Relaxed structures from a DFT study of these cases:
- bulk polar (Pca21) Hf0.5Zr0.5O2; ordered alloy, stress-free
- bulk hcp Ru; stress-free
- a shorted capacitor of polar (Pca21) Hf0.5Zr0.5O2 (111) between Ru(0001) electrodes; 6 cation planes thick, ordered alloy, hcp Ru strained to fit the film, abrupt single-domain model

They can include metastable forms, forms that only their symmetry keeps from distorting, and reference structures, such as a clean host or a free molecule. Many lattices were held, and may come from another functional. Learned potentials proposed many of the starting structures, and made any amorphous part.

A periodic stack of film and electrode (12 Hf, 49 O, 42 Ru and 12 Zr atoms), relaxed in r2SCAN+rVV10 with its third lattice vector free:
115
Lattice="-3.4862 6.227 0 -7.2698 0 0 1.6168 1.3344 31.1184" pbc="T T T"
Zr -7.343 6.181 0.003
Zr -5.182 3.164 0.052
Hf -8.916 3.19 0.199
O -3.503 1.956 0.58
O -6.968 2.88 1.019
O -8.984 5.388 0.997
O -0.629 0.374 1.803
O -4.636 3.692 2.061
O -6.814 6.216 2.186
O -1.87 3.184 2.321
Hf -3.548 2.013 2.842
O -5.485 1.149 2.872
Zr -7.289 2.079 2.988
Zr -8.681 5.259 3.065
Hf -5.177 5.325 3.167
O -6.956 4.09 3.586
O -1.748 1.195 3.902
O -3.229 5.075 3.962
O -4.093 2.499 4.735
O -8.086 5.82 5.05
O -6.831 2.103 5.161
O -5.359 5.306 5.292
O -1.697 3.275 5.774
Hf -7.024 4.126 5.819
Zr -3.507 4.194 5.918
Zr -1.412 1.148 6.015
Hf -5.164 1.229 6.113
O -3.168 6.209 6.537
O -5.23 3.315 6.847
O -3.221 0.99 6.927
O -7.587 4.616 7.702
O -0.807 1.727 7.988
O -3.041 4.213 8.095
O -5.355 1.198 8.245
O -5.184 5.403 8.688
Hf -3.242 6.241 8.761
Zr -6.998 6.31 8.878
Zr -4.894 3.277 8.956
Hf -1.381 3.351 9.065
O -3.162 2.099 9.49
O -8.731 5.433 9.811
O -6.701 3.119 9.885
O -0.344 0.524 10.64
O -4.261 3.89 10.885
O -6.526 6.3 11.041
O -1.558 3.327 11.206
O -5.182 1.28 11.64
Hf -3.241 2.133 11.678
Zr -7.007 2.185 11.806
Zr -8.365 5.376 11.92
Hf -4.848 5.455 12.043
O -6.594 4.205 12.477
O -1.503 1.325 12.757
O -2.903 5.326 12.856
O -3.927 2.791 13.443
O -7.654 6.018 13.847
O -6.586 2.168 13.957
O -5.021 5.486 14.232
O -1.35 3.515 14.477
Hf -6.723 4.252 14.648
Zr -1.061 1.287 14.847
Zr -3.227 4.25 14.791
Hf -4.884 1.357 14.871
O -2.74 6.339 15.444
O -2.961 1.684 15.531
O -5.042 3.372 15.586
Ru -9.406 6.619 17.496
Ru -3.122 1.37 17.556
Ru -0.589 2.308 17.6
Ru -5.241 3.21 17.608
Ru -7.314 4.907 17.576
Ru -4.66 5.812 17.626
Ru -2.559 4.047 17.656
Ru -4.764 1.636 19.578
Ru -6.214 6.09 19.624
Ru -3.585 7.002 19.626
Ru -2.13 2.529 19.656
Ru -6.808 3.452 19.65
Ru -4.155 4.32 19.654
Ru -1.547 5.218 19.667
Ru -3.213 1.354 21.721
Ru -0.58 2.252 21.741
Ru -5.239 3.126 21.73
Ru -4.653 5.818 21.729
Ru -9.305 6.712 21.739
Ru -2.619 4.025 21.757
Ru -7.263 4.923 21.752
Ru -4.22 4.307 23.849
Ru -4.741 1.653 23.857
Ru -2.144 2.493 23.868
Ru -6.787 3.407 23.865
Ru -1.549 5.203 23.874
Ru -6.194 6.098 23.867
Ru -3.605 6.993 23.875
Ru -2.734 3.923 25.876
Ru -3.188 1.345 26.044
Ru -5.246 3.131 26.021
Ru -7.134 4.886 25.961
Ru -4.637 5.823 26.046
Ru -2.068 6.836 25.952
Ru -0.615 2.241 26.086
O -1.57 5.176 26.836
Ru -4.147 4.308 28.032
Ru -4.672 1.747 28.122
Ru -2.123 2.515 28.091
Ru -6.778 3.352 28.129
Ru -6.161 6.087 28.086
Ru -3.681 6.974 28.131
Ru -1.806 5.113 28.711
O -6.249 5.783 30.08
O 0.51 2.919 30.221
O -4.028 2.4 30.327
O -1.72 5.546 30.663
O -3.888 6.633 30.895
Hf 1.553 1.339 31.058
